Relaxed structures: Fm-3m Al(100) on Pnnm FeP2(101)

4 cells of Al(100) on 1 of FeP2(101), with [01-1] along [10-1]; the film is strained by −0.1% and −0.2% in the plane and +0.3% along its normal. The learned potential PET-MAD placed the film on the substrate, for up to three pairs of terminations. DFT then relaxed up to 6 Å on each side of the interface, with the rest of the substrate held and the rest of the film rigid, and the same atoms of each slab alone.

The interface (Al24Fe20P40), relaxed in r2SCAN+rVV10:
84
Lattice="5.6158 0 0 0 5.6211 0 0 0 48" pbc="T T F"
P 5.399 3.595 7.104
P 2.589 4.847 7.102
Fe 3.391 2.865 7.449
Fe 0.584 5.574 7.446
P 4.145 0.76 7.586
P 1.336 2.056 7.586
P 4.111 3.536 9.344
P 1.305 4.899 9.341
Fe 4.841 0.008 9.752
Fe 2.03 2.805 9.75
P 2.793 0.748 10.13
P 5.598 2.064 10.131
P 2.808 3.545 11.689
P 0 4.886 11.689
Fe 3.544 0 12.094
Fe 0.736 2.811 12.094
P 1.471 0.735 12.5
P 4.279 2.076 12.5
P 1.499 3.545 14.063
P 4.307 4.886 14.063
Fe 2.235 0 14.468
Fe 5.043 2.811 14.468
P 0.163 0.735 14.874
P 2.971 2.076 14.874
P 0.191 3.545 16.437
P 2.999 4.886 16.437
Fe 0.927 0 16.842
Fe 3.735 2.811 16.842
P 4.47 0.735 17.248
P 1.662 2.076 17.248
P 4.498 3.545 18.811
P 1.69 4.886 18.811
Fe 5.234 0 19.216
Fe 2.426 2.811 19.216
P 3.162 0.735 19.622
P 0.354 2.076 19.622
P 3.19 3.545 21.185
P 0.382 4.886 21.185
Fe 3.925 0 21.59
Fe 1.117 2.811 21.59
P 1.853 0.735 21.996
P 4.661 2.076 21.996
P 1.881 3.545 23.559
P 4.689 4.886 23.559
Fe 2.617 0 23.964
Fe 5.425 2.811 23.964
P 0.551 0.738 24.363
P 3.359 2.073 24.363
P 0.566 3.552 25.923
P 3.374 4.88 25.923
Fe 4.11 2.814 26.338
Fe 1.302 5.618 26.338
P 4.86 0.723 26.74
P 2.052 2.087 26.74
P 4.841 3.538 28.323
P 2.033 4.893 28.323
Fe 2.796 2.843 28.746
Fe 5.604 5.589 28.746
P 3.531 0.732 29.05
P 0.723 2.078 29.05
Al 1.085 4.013 30.576
Al 3.893 4.418 30.576
Al 0.107 1.1 31.102
Al 2.914 1.711 31.102
Al 4.462 2.883 32.899
Al 1.654 5.549 32.899
Al 1.573 2.824 33.039
Al 4.381 5.608 33.039
Al 0.198 1.399 34.983
Al 3.006 1.412 34.983
Al 0.191 4.229 34.995
Al 2.999 4.203 34.995
Al 1.599 0.001 37.016
Al 4.407 0.001 37.016
Al 1.599 2.811 37.016
Al 4.407 2.811 37.016
Al 0.193 1.404 39.032
Al 3.001 1.404 39.032
Al 0.193 4.215 39.032
Al 3.001 4.215 39.032
Al 1.597 2.808 41.063
Al 4.405 2.808 41.063
Al 1.597 5.619 41.063
Al 4.405 5.619 41.063

The strained slab of Fm-3m Al(100) alone (Al24), relaxed in r2SCAN+rVV10:
24
Lattice="5.6158 0 0 0 5.6211 0 0 0 24" pbc="T T F"
Al 0.202 1.405 6.857
Al 3.01 1.405 6.857
Al 0.202 4.216 6.857
Al 3.01 4.216 6.857
Al 1.606 0 8.884
Al 4.414 0 8.884
Al 1.606 2.811 8.884
Al 4.414 2.811 8.884
Al 0.202 1.405 10.95
Al 3.01 1.405 10.95
Al 0.202 4.216 10.95
Al 3.01 4.216 10.95
Al 1.606 0 13.011
Al 4.414 0 13.011
Al 1.606 2.811 13.011
Al 4.414 2.811 13.011
Al 0.2 1.404 15.027
Al 3.008 1.404 15.027
Al 0.2 4.215 15.027
Al 3.008 4.215 15.027
Al 1.604 2.808 17.058
Al 4.412 2.808 17.058
Al 1.604 5.618 17.058
Al 4.412 5.618 17.058
